Relaxed structures from a DFT study of these cases:
- an O vacancy with added Cl near the interface of amorphous Al2O3 on amorphous In3GaZn2O8
- an O vacancy near the interface of amorphous Al2O3 on amorphous In3GaZn2O8

They can include metastable forms and reference structures, such as a clean host or a free molecule. Learned potentials proposed many of the starting structures, and made any amorphous part.

A periodic cell (Al52ClGa10In30O157Zn20, net moment 1 μB), relaxed in r2SCAN:
270
Lattice="11 0 0 0 11 0 0 0 26.1985" pbc="T T T"
O 7.542 9.456 0.247
O 0.357 10.107 0.186
In 8.257 3.501 0.357
In 2.535 3.775 0.596
O 5.563 7.129 0.587
Zn 6.922 0.216 0.826
Zn 3.564 0.385 0.764
Ga 5.734 5.245 1.04
O 9.243 5.183 0.957
In 3.494 7.466 1.09
In 9.403 9.138 1.106
O 5.965 3.183 1.154
O 1.348 7.76 1.159
O 3.854 5.224 1.401
In 0.104 6.057 1.407
Zn 0.042 2.486 1.585
O 9.177 2.265 1.719
O 3.282 9.71 1.715
O 3.295 2.084 1.887
Zn 1.345 9.744 1.941
O 1.03 4.036 2.25
O 5.86 0.128 2.449
O 9.443 7.498 2.416
O 0.861 0.841 2.539
O 8.854 10.559 2.57
O 6.537 5.636 2.743
Zn 8.467 5.728 2.667
In 5.322 2.138 2.82
O 3.985 7.292 3.143
Ga 2.344 1.579 3.434
Zn 4.141 5.221 3.398
Ga 10.335 0.15 3.494
Zn 8.877 2.773 3.539
In 4.329 9.518 3.528
O 0.594 6.563 3.614
O 0.236 9.482 3.602
O 7.164 2.011 3.946
O 9.452 4.555 4.004
Ga 10.198 7.763 4.123
O 3.614 0.463 4.239
O 4.713 3.567 4.227
O 6.18 8.964 4.213
In 7.289 10.74 4.164
In 0.66 4.492 4.308
Zn 2.353 7.173 4.267
O 10.037 1.537 4.619
In 6.436 6.924 4.555
O 1.782 2.628 4.838
O 2.673 5.342 4.813
O 8.552 7.175 5.035
O 3.01 8.78 5.168
Zn 1.218 9.507 5.316
O 8.854 10.197 5.59
In 6.361 2.918 5.656
O 6.862 5.032 5.682
O 10.873 8.151 5.889
Zn 4.338 0.556 6.035
O 6.401 0.56 6.016
In 3.205 3.895 6.112
In 8.974 5.069 6.052
O 0.117 4.877 6.317
O 5.229 7.022 6.302
Zn 1.217 1.592 6.43
In 9.125 1.076 6.49
O 4.56 2.411 6.638
O 8.195 3.023 6.789
O 1.367 10.68 6.786
In 8.89 8.472 6.87
Zn 0.431 6.624 7.044
In 3.942 8.365 7.097
Zn 5.893 5.536 7.315
O 10.696 1.781 7.539
O 4.328 10.399 7.63
O 2.133 2.884 7.651
O 9.401 6.502 7.652
O 1.858 7.845 7.802
O 4.223 4.758 8.094
O 7.21 8.863 8.073
Ga 0.968 9.549 8.147
In 6.444 10.876 8.052
O 8.362 0.672 8.466
In 3.97 2.636 8.714
O 10.22 9.248 8.747
In 7.82 2.851 8.907
O 6.909 4.886 8.922
O 5.939 1.839 8.963
In 0.378 3.007 8.982
Zn 8.708 5.688 9.249
O 4.398 8.171 9.297
O 9.562 3.955 9.733
Zn 2.434 7.629 9.715
O 1.824 9.766 9.79
In 3.946 10.236 9.869
In 4.983 5.21 10.033
In 6.642 8.33 10.016
O 3.221 1.196 10.076
In 9.217 0.172 10.303
O 1.912 3.621 10.269
Ga 10.219 8.175 10.291
O 6.044 10.377 10.256
O 0.625 7.021 10.406
O 8.594 7.279 10.438
O 10.798 1.488 10.481
Zn 1.408 0.471 10.667
O 4.636 3.331 10.829
Zn 5.998 1.738 10.977
O 7.981 1.847 10.959
O 3.277 6.298 10.967
O 6.099 6.549 11.153
In 1.434 5.329 11.304
Ga 3.027 2.649 11.562
O 10.006 9.532 11.611
In 9.421 3.08 11.896
O 3.634 9.518 12.041
Zn 7.939 6.379 12.101
In 4.529 7.555 12.167
O 1.994 1.288 12.35
O 0.048 4.298 12.469
O 6.249 8.719 12.549
O 7.958 4.532 12.563
O 5.117 1.321 12.682
Zn 5.404 10.442 12.788
O 2.687 4.075 12.88
O 9.933 1.425 13.322
Ga 9.938 8.836 13.359
O 8.621 7.532 13.535
Ga 0.732 1.165 13.649
In 2.355 9.172 13.623
Al 1.143 3.998 13.809
O 0.582 7.976 13.76
O 3.532 7.243 13.957
O 5.498 4.045 14.089
Zn 3.846 5.114 14.072
Ga 5.656 2.175 14.196
Al 7.319 4.251 14.188
O 7.48 2.464 14.484
In 7.046 8.532 14.498
O 1.167 10.639 14.53
O 6.253 10.44 14.652
O 1.062 2.576 14.759
O 9.347 9.845 14.847
O 1.427 5.333 14.851
Cl 9.617 4.402 14.997
In 9.006 1.152 15.217
Al 0.734 6.906 15.193
O 7.201 5.635 15.403
O 3.104 9.322 15.61
O 5.129 1.582 15.906
Al 3.657 7.606 15.934
O 5.602 7.649 15.909
O 3.987 5.743 15.979
O 10.198 7.206 15.996
Al 1.807 10.397 16.244
Al 6.044 0.075 16.257
Al 8.674 6.304 16.277
Al 9.755 8.929 16.338
O 2.882 3.453 16.418
Al 5.69 5.772 16.437
O 1.942 7.068 16.442
Al 1.199 2.553 16.582
Al 2.261 5.153 16.592
O 8.084 8.163 16.636
O 10.33 1.988 16.711
O 7.749 0.328 16.768
O 2.004 1.008 16.869
Al 4.413 2.838 16.996
O 0.268 9.658 16.956
O 0.542 4.222 17.166
O 5.666 4.109 17.256
Al 9.764 3.563 17.411
O 5.463 9.83 17.37
Al 6.443 8.225 17.484
O 8.8 5.135 17.621
O 7.996 2.808 17.812
O 3.95 7.732 17.902
O 6.557 6.371 17.963
Al 7.203 4.343 18.148
O 2.572 10.151 18.201
Al 7.875 1.155 18.344
O 2.494 5.276 18.389
Al 4.1 9.386 18.399
O 4.154 1.916 18.46
Al 2.48 1.032 18.717
Al 0.81 9.553 18.687
O 1.377 2.491 18.784
Al 2.686 6.927 18.875
Al 1.084 4.332 19.042
O 6.437 0.55 19.193
O 10.105 3.425 19.233
O 1.3 7.947 19.199
O 6.792 8.528 19.224
O 10.112 9.038 19.274
O 9.292 0.805 19.351
Al 10.834 1.802 19.531
O 10.995 5.694 19.488
O 0.769 0.151 19.553
Al 7.165 6.788 19.688
O 7.426 4.684 19.89
Al 10.63 7.385 19.928
Al 5.012 1.483 19.979
Al 9.381 4.994 19.968
O 8.871 6.772 20.025
O 4.512 9.338 20.165
Al 6.354 9.957 20.324
Al 9.445 10.296 20.279
O 3.294 0.808 20.423
O 3.41 6.758 20.499
O 1.832 4.254 20.849
O 5.896 6.373 20.865
O 5.839 2.794 20.955
O 7.944 10.176 21.099
O 0.401 1.868 21.267
Al 6.068 4.612 21.303
Al 4.788 7.733 21.291
O 5.517 0.322 21.414
Al 0.927 0.16 21.461
Al 3.743 10.414 21.528
Al 2.908 5.468 21.577
O 0.078 7.403 21.649
O 2.024 9.776 21.553
O 9.736 4.657 21.689
O 10.385 10.374 21.745
O 6.15 8.747 21.966
Al 1.355 3.064 22.059
O 4.325 4.559 22.178
Al 6.424 1.646 22.282
Al 1.652 8.121 22.387
Al 0.089 5.731 22.544
O 8.108 2.173 22.637
O 3.603 8.274 22.567
O 1.879 6.285 22.75
Al 7.531 9.519 22.686
O 7.125 4.784 22.811
Al 8.693 3.902 22.887
O 2.75 2.384 22.97
O 0.638 4.03 23.29
O 3.93 10.877 23.335
O 0.984 0.395 23.436
Al 10.435 9.98 23.449
Al 4.109 3.388 23.496
O 8.965 8.863 23.499
O 7.006 0.037 23.602
O 5.549 2.358 23.68
Al 2.611 0.862 23.886
O 0.718 8.774 23.868
O 10.018 5.887 23.956
O 4.993 6.417 24.038
Al 8.432 1.384 24.241
Al 6.531 5.723 24.219
Al 4.122 7.88 24.196
Al 5.373 10.769 24.375
O 9.251 3.36 24.526
Al 9.272 7.355 24.472
O 9.788 0.301 24.564
O 7.555 7.063 24.829
O 5.377 9.058 24.803
Al 10.954 4.011 24.901
O 3.982 3.395 25.274
O 2.803 8.046 25.335
Al 0.469 0.679 25.358
O 2.291 0.738 25.569
Al 5.649 2.58 25.597
O 6.555 4.563 25.556
Al 1.006 8.428 25.634
O 7.42 1.755 25.658
O 5.148 0.749 25.837
O 0.343 2.421 25.812
Al 6.547 8.175 25.812
O 1.011 5.007 25.939
O 10.242 7.81 25.863

A periodic cell (Al52ClGa10In30O157Zn20, charge +1), relaxed in r2SCAN:
270
Lattice="11 0 0 0 11 0 0 0 26.1985" pbc="T T T"
O 0.354 10.116 0.2
In 8.298 3.489 0.315
O 7.529 9.44 0.261
In 2.53 3.77 0.594
O 5.574 7.104 0.606
Zn 6.885 0.194 0.83
Zn 3.547 0.383 0.764
O 9.246 5.178 0.982
Ga 5.737 5.22 1.052
In 3.501 7.451 1.095
In 9.395 9.143 1.115
O 5.958 3.172 1.164
O 1.353 7.765 1.181
O 3.854 5.211 1.417
In 0.101 6.066 1.414
Zn 0.041 2.501 1.569
O 9.177 2.26 1.719
O 3.281 9.71 1.724
O 3.296 2.078 1.901
Zn 1.342 9.742 1.945
O 1.03 4.037 2.266
O 9.43 7.503 2.435
O 5.851 0.115 2.475
O 0.858 0.847 2.54
O 8.847 10.553 2.591
Zn 8.458 5.724 2.672
In 5.32 2.134 2.825
O 6.528 5.622 2.772
O 3.989 7.289 3.157
Ga 2.339 1.577 3.438
Zn 4.132 5.207 3.402
Ga 10.336 0.162 3.482
Zn 8.87 2.773 3.528
In 4.327 9.518 3.53
O 0.586 6.568 3.639
O 0.233 9.489 3.617
O 7.161 2.005 3.957
O 9.443 4.548 4.021
Ga 10.191 7.772 4.133
O 4.704 3.554 4.246
In 7.286 10.733 4.172
O 3.594 0.452 4.26
In 0.65 4.491 4.314
Zn 2.351 7.168 4.263
O 6.165 8.965 4.252
O 10.026 1.532 4.626
In 6.422 6.919 4.56
O 1.771 2.62 4.847
O 2.669 5.338 4.828
O 8.542 7.172 5.054
O 3.003 8.77 5.182
Zn 1.215 9.51 5.321
O 8.832 10.191 5.619
In 6.361 2.913 5.661
O 6.856 5.025 5.7
O 10.859 8.162 5.91
Zn 4.338 0.553 6.04
O 6.4 0.56 6.03
In 3.202 3.865 6.097
In 8.968 5.071 6.058
O 0.11 4.873 6.33
O 5.236 7.019 6.326
Zn 1.202 1.584 6.433
In 9.118 1.074 6.49
O 4.565 2.405 6.657
O 8.189 3.015 6.806
O 1.361 10.675 6.799
In 8.873 8.46 6.872
Zn 0.429 6.623 7.034
In 3.935 8.359 7.096
Zn 5.881 5.518 7.325
O 10.685 1.774 7.552
O 4.329 10.39 7.635
O 2.133 2.87 7.654
O 9.4 6.503 7.669
O 1.847 7.843 7.814
O 4.22 4.753 8.115
O 7.215 8.854 8.099
In 6.443 10.865 8.054
Ga 0.962 9.546 8.156
O 8.362 0.652 8.471
In 3.971 2.634 8.722
O 10.213 9.276 8.785
In 7.821 2.838 8.917
O 6.906 4.872 8.936
O 5.944 1.83 8.977
In 0.385 2.999 8.985
Zn 8.703 5.672 9.253
O 4.395 8.165 9.297
O 9.559 3.938 9.737
Zn 2.427 7.629 9.722
O 1.829 9.756 9.796
In 3.952 10.226 9.87
In 4.978 5.199 10.045
In 6.623 8.314 10.024
O 3.237 1.184 10.08
O 6.051 10.362 10.25
In 9.265 0.167 10.268
O 1.915 3.621 10.268
Ga 10.204 8.162 10.298
O 0.614 7.019 10.42
O 8.579 7.272 10.437
O 10.831 1.471 10.476
Zn 1.44 0.463 10.68
O 4.636 3.322 10.837
Zn 6.007 1.711 10.98
O 8.002 1.81 10.956
O 3.269 6.299 10.965
O 6.087 6.545 11.153
In 1.435 5.325 11.312
Ga 3.029 2.652 11.573
O 9.956 9.54 11.594
In 9.407 3.069 11.914
O 3.627 9.513 12.037
Zn 7.937 6.375 12.108
In 4.52 7.546 12.179
O 2.005 1.289 12.36
O 0.038 4.292 12.455
O 7.939 4.526 12.546
O 6.237 8.712 12.548
O 5.123 1.312 12.677
Zn 5.386 10.432 12.812
O 2.67 4.081 12.879
O 9.936 1.424 13.319
Ga 9.925 8.855 13.359
O 8.613 7.547 13.517
In 2.353 9.172 13.629
Ga 0.736 1.169 13.657
O 0.567 7.987 13.734
Al 1.12 4.002 13.811
O 3.512 7.245 13.952
O 5.489 4.041 14.076
Zn 3.828 5.095 14.095
Ga 5.655 2.173 14.193
Al 7.309 4.255 14.182
O 7.48 2.466 14.465
In 7.038 8.528 14.506
O 1.16 10.636 14.526
O 6.243 10.435 14.653
O 1.054 2.582 14.761
O 1.413 5.344 14.84
O 9.339 9.855 14.842
Cl 9.607 4.409 14.972
In 9.002 1.163 15.222
Al 0.722 6.918 15.178
O 7.19 5.649 15.382
O 3.103 9.329 15.605
O 5.124 1.585 15.898
Al 3.647 7.613 15.943
O 5.592 7.655 15.907
O 3.978 5.751 15.978
O 10.185 7.216 15.975
Al 1.804 10.399 16.25
Al 6.035 0.077 16.259
Al 8.665 6.308 16.268
Al 9.746 8.937 16.338
O 2.875 3.464 16.41
Al 5.685 5.779 16.435
O 1.929 7.079 16.427
Al 1.193 2.559 16.589
Al 2.243 5.163 16.591
O 8.073 8.171 16.626
O 10.321 1.998 16.709
O 7.742 0.333 16.765
O 2 1.014 16.861
Al 4.406 2.845 16.989
O 0.26 9.663 16.953
O 5.665 4.114 17.244
O 0.531 4.231 17.165
Al 9.757 3.568 17.422
O 5.456 9.833 17.372
Al 6.435 8.23 17.488
O 8.789 5.134 17.599
O 7.99 2.807 17.817
O 3.94 7.738 17.899
O 6.553 6.377 17.958
Al 7.199 4.345 18.147
O 2.565 10.152 18.192
Al 7.871 1.153 18.347
O 4.15 1.919 18.449
O 2.482 5.284 18.384
Al 4.093 9.391 18.404
Al 2.474 1.033 18.713
Al 0.801 9.553 18.686
O 1.367 2.492 18.773
Al 2.682 6.93 18.881
Al 1.08 4.335 19.048
O 6.432 0.546 19.198
O 10.097 3.427 19.243
O 1.294 7.948 19.197
O 6.789 8.53 19.226
O 10.105 9.037 19.273
O 9.287 0.802 19.355
Al 10.829 1.802 19.536
O 10.989 5.689 19.509
O 0.768 0.152 19.554
Al 7.164 6.788 19.688
O 7.425 4.689 19.888
Al 10.627 7.386 19.934
Al 5.007 1.482 19.967
Al 9.376 4.992 20
O 8.868 6.772 20.035
O 4.509 9.342 20.17
Al 6.352 9.956 20.332
Al 9.44 10.293 20.284
O 3.3 0.807 20.413
O 3.412 6.756 20.496
O 1.84 4.246 20.84
O 5.834 2.803 20.938
O 5.894 6.375 20.866
O 7.942 10.167 21.111
O 0.402 1.868 21.268
Al 6.062 4.619 21.302
Al 4.782 7.732 21.291
O 5.519 0.328 21.426
Al 0.921 0.159 21.464
Al 3.742 10.42 21.532
Al 2.911 5.463 21.572
O 2.026 9.781 21.561
O 9.718 4.657 21.724
O 0.081 7.408 21.654
O 10.383 10.368 21.749
O 6.143 8.739 21.967
Al 1.362 3.061 22.059
O 4.324 4.554 22.181
Al 6.397 1.677 22.264
Al 1.657 8.12 22.393
Al 0.105 5.735 22.547
O 3.603 8.264 22.576
O 8.091 2.129 22.675
O 1.891 6.288 22.742
Al 7.538 9.477 22.685
O 7.116 4.758 22.811
Al 8.675 3.856 22.9
O 2.753 2.372 22.966
O 0.664 4.041 23.285
O 3.923 10.868 23.344
O 0.971 0.394 23.445
Al 4.102 3.386 23.503
O 8.978 8.841 23.499
Al 10.446 9.967 23.452
O 7.008 10.968 23.644
O 5.542 2.348 23.683
Al 2.602 0.857 23.89
O 0.728 8.771 23.881
O 10.115 5.919 24.003
O 4.998 6.395 24.059
Al 8.336 1.224 24.233
Al 6.537 5.699 24.226
Al 4.114 7.851 24.202
Al 5.355 10.735 24.389
O 9.256 3.463 24.542
Al 9.291 7.349 24.49
O 9.775 0.273 24.573
O 7.569 7.04 24.832
O 5.363 9.029 24.821
Al 10.951 4.088 24.885
O 3.982 3.387 25.282
O 2.801 8.026 25.349
Al 0.453 0.698 25.359
O 2.28 0.75 25.575
Al 5.652 2.578 25.603
O 6.556 4.539 25.565
Al 1.008 8.429 25.648
O 7.417 1.737 25.66
O 5.145 0.733 25.845
O 0.333 2.448 25.804
Al 6.548 8.148 25.816
O 10.241 7.817 25.891
O 1.029 5.027 25.96

A periodic cell (Al52ClGa10In30O157Zn20, charge +1), relaxed in r2SCAN:
270
Lattice="11 0 0 0 11 0 0 0 26.1985" pbc="T T T"
O 0.316 10.046 0.199
O 7.53 9.469 0.255
In 8.233 3.512 0.416
In 2.545 3.763 0.637
O 5.538 7.158 0.643
Zn 6.931 0.241 0.81
Zn 3.593 0.349 0.776
O 9.206 5.187 1.019
Ga 5.727 5.267 1.066
In 3.462 7.452 1.109
In 9.384 9.096 1.092
O 5.968 3.187 1.176
O 1.31 7.718 1.163
O 3.847 5.22 1.429
In 0.081 6.017 1.412
Zn 0.051 2.44 1.612
O 9.186 2.242 1.727
O 3.267 9.681 1.737
O 3.297 2.054 1.905
Zn 1.331 9.704 1.947
O 1.021 4.017 2.254
O 5.863 0.114 2.441
O 9.443 7.489 2.43
O 0.865 0.801 2.549
O 8.859 10.52 2.58
Zn 8.455 5.729 2.732
In 5.326 2.122 2.826
O 6.519 5.635 2.78
O 3.957 7.273 3.168
Ga 2.349 1.537 3.448
Zn 4.144 5.206 3.425
Ga 10.335 0.109 3.502
Zn 8.885 2.74 3.55
In 4.311 9.479 3.548
O 0.584 6.533 3.638
O 0.249 9.451 3.627
O 7.167 1.987 3.953
O 9.453 4.52 4.033
Ga 10.201 7.748 4.135
O 4.713 3.543 4.243
O 6.163 8.947 4.243
In 7.287 10.712 4.154
O 3.613 0.422 4.26
In 0.659 4.465 4.325
Zn 2.337 7.142 4.296
O 10.038 1.497 4.623
In 6.428 6.909 4.589
O 1.778 2.595 4.84
O 2.67 5.309 4.838
O 8.551 7.144 5.041
O 2.998 8.747 5.204
Zn 1.212 9.485 5.35
O 8.85 10.158 5.591
In 6.363 2.893 5.662
O 6.867 5.008 5.697
O 10.863 8.128 5.912
Zn 4.359 0.517 6.043
O 6.425 0.53 6.027
In 3.207 3.849 6.121
In 8.977 5.031 6.077
O 0.122 4.85 6.339
O 5.213 6.981 6.325
Zn 1.2 1.566 6.435
In 9.111 1.04 6.486
O 4.57 2.372 6.644
O 8.183 2.988 6.8
O 1.332 10.66 6.819
In 8.884 8.436 6.875
Zn 0.431 6.598 7.053
In 3.938 8.338 7.118
Zn 5.889 5.491 7.328
O 10.665 1.817 7.508
O 4.341 10.365 7.635
O 2.141 2.836 7.658
O 9.402 6.474 7.669
O 1.841 7.819 7.827
O 4.229 4.701 8.105
O 7.209 8.804 8.078
In 6.454 10.822 8.056
Ga 0.967 9.525 8.184
O 8.375 0.612 8.463
In 3.984 2.576 8.717
O 10.214 9.259 8.8
In 7.833 2.807 8.919
O 6.914 4.835 8.92
O 5.958 1.795 8.977
In 0.384 2.987 8.977
Zn 8.701 5.652 9.264
O 4.397 8.145 9.294
O 9.561 3.919 9.73
Zn 2.435 7.615 9.739
O 1.841 9.724 9.814
In 3.969 10.193 9.914
O 3.242 1.143 10.047
In 4.983 5.139 10.044
In 6.626 8.263 10.019
O 6.079 10.315 10.239
In 9.289 0.151 10.272
O 1.89 3.64 10.267
Ga 10.207 8.167 10.333
O 10.861 1.447 10.438
O 8.59 7.262 10.431
O 0.625 7.043 10.468
Zn 1.468 0.455 10.671
O 8.017 1.778 10.942
O 4.619 3.273 10.855
O 3.271 6.258 10.948
Zn 6.013 1.606 10.966
O 6.093 6.49 11.118
In 1.409 5.333 11.334
Ga 2.983 2.719 11.576
O 10.008 9.553 11.619
In 9.391 3.066 11.92
Zn 7.985 6.366 12.118
O 3.634 9.441 12.058
In 4.52 7.472 12.176
O 2.04 1.32 12.333
O 10.969 4.354 12.47
O 7.916 4.504 12.468
O 6.266 8.582 12.54
O 5.187 1.148 12.649
O 2.58 4.15 12.898
Zn 5.463 10.296 12.885
O 9.983 1.427 13.28
Ga 9.952 8.914 13.406
O 8.713 7.564 13.477
Ga 0.783 1.206 13.634
In 2.353 9.101 13.662
Al 1.011 4.096 13.862
O 5.404 3.914 13.961
O 3.534 7.234 13.98
O 0.524 8.018 13.982
Ga 5.66 2.094 14.118
Al 7.226 4.266 14.084
Zn 3.827 5.046 14.116
O 7.471 2.448 14.374
In 7.033 8.209 14.498
O 1.254 10.684 14.496
O 1.079 2.623 14.74
O 6.31 10.216 14.69
O 1.341 5.408 14.925
O 9.415 9.934 14.87
Cl 9.504 4.339 15.035
O 6.929 5.785 14.982
In 9.027 1.209 15.175
Al 0.62 6.94 15.429
O 3.108 9.311 15.644
O 5.176 1.543 15.854
O 4.015 5.77 15.983
Al 3.661 7.614 15.974
O 5.593 7.715 15.994
Al 6.092 0.034 16.205
Al 1.856 10.456 16.218
Al 5.766 5.827 16.308
O 2.954 3.478 16.361
O 10.188 7.322 16.425
Al 9.767 9.116 16.405
Al 1.267 2.561 16.544
Al 2.299 5.154 16.601
O 1.968 7.061 16.561
O 7.776 0.358 16.731
O 10.404 1.942 16.691
O 2.134 1.058 16.83
Al 4.495 2.854 16.918
O 8.123 8.453 16.912
O 0.325 9.791 16.967
O 0.605 4.206 17.153
O 5.755 4.165 17.157
Al 9.83 3.527 17.323
O 5.447 9.92 17.419
Al 8.795 6.797 17.478
Al 6.402 8.36 17.51
O 8.889 5.042 17.706
O 8.036 2.777 17.809
O 6.814 6.433 17.815
O 4.01 7.761 17.944
Al 7.247 4.293 18.11
O 2.607 10.224 18.229
Al 7.908 1.128 18.327
O 4.262 1.999 18.43
O 2.549 5.251 18.403
Al 4.101 9.423 18.443
Al 2.596 1.104 18.683
Al 0.869 9.63 18.686
O 1.441 2.485 18.779
Al 2.708 6.927 18.835
Al 1.127 4.312 19.033
O 6.485 0.554 19.212
O 10.188 3.406 19.184
O 1.364 8.006 19.18
O 9.319 0.807 19.345
O 6.664 8.492 19.282
O 10.171 9.083 19.255
O 0.044 5.727 19.43
O 8.891 6.862 19.417
Al 10.885 1.788 19.519
O 0.78 0.165 19.606
Al 7.094 6.76 19.664
O 7.404 4.794 19.843
Al 9.419 4.965 19.777
Al 10.743 7.436 19.841
Al 5.091 1.544 19.968
O 4.485 9.395 20.212
Al 9.471 10.31 20.28
O 3.362 0.898 20.387
Al 6.34 9.988 20.351
O 3.4 6.777 20.49
O 1.818 4.265 20.853
O 5.882 6.406 20.895
O 5.892 2.852 20.965
O 7.959 10.114 21.075
O 0.4 1.886 21.276
Al 4.751 7.781 21.304
O 5.555 0.389 21.418
Al 6.055 4.644 21.351
Al 0.906 0.181 21.497
O 9.672 4.777 21.534
Al 3.757 10.532 21.508
Al 2.88 5.498 21.573
O 0.011 7.46 21.586
O 2.052 9.835 21.578
O 10.371 10.387 21.77
O 6.104 8.791 22.013
Al 1.328 3.092 22.068
O 4.298 4.589 22.195
Al 6.476 1.707 22.322
Al 1.633 8.155 22.38
Al 10.998 5.779 22.455
O 3.549 8.215 22.599
O 8.14 2.306 22.684
O 1.774 6.292 22.705
Al 7.505 9.568 22.695
O 7.113 4.861 22.839
O 2.699 2.436 23.034
Al 8.773 4.134 22.953
O 0.489 4.042 23.251
O 3.936 10.925 23.315
O 0.977 0.408 23.459
Al 4.091 3.423 23.523
O 8.92 8.888 23.516
Al 10.39 9.986 23.466
O 6.99 0.089 23.579
O 5.543 2.415 23.69
O 9.735 5.878 23.743
Al 2.606 0.873 23.907
O 0.68 8.773 23.859
O 4.93 6.4 24.125
Al 4.087 7.883 24.225
Al 8.517 1.532 24.268
Al 6.487 5.747 24.26
Al 9.184 7.359 24.447
Al 5.373 10.792 24.363
O 9.784 0.324 24.582
O 9.279 3.372 24.598
O 5.328 9.084 24.828
Al 0.018 3.849 24.93
O 7.489 7.098 24.865
O 3.968 3.395 25.306
Al 0.484 0.603 25.372
O 2.76 8.028 25.354
O 2.304 0.629 25.584
Al 5.652 2.597 25.604
O 6.545 4.585 25.592
Al 0.969 8.383 25.627
O 7.425 1.787 25.663
O 5.154 0.766 25.835
O 0.403 2.336 25.841
O 10.217 7.733 25.819
Al 6.496 8.208 25.846
O 0.98 4.95 25.925
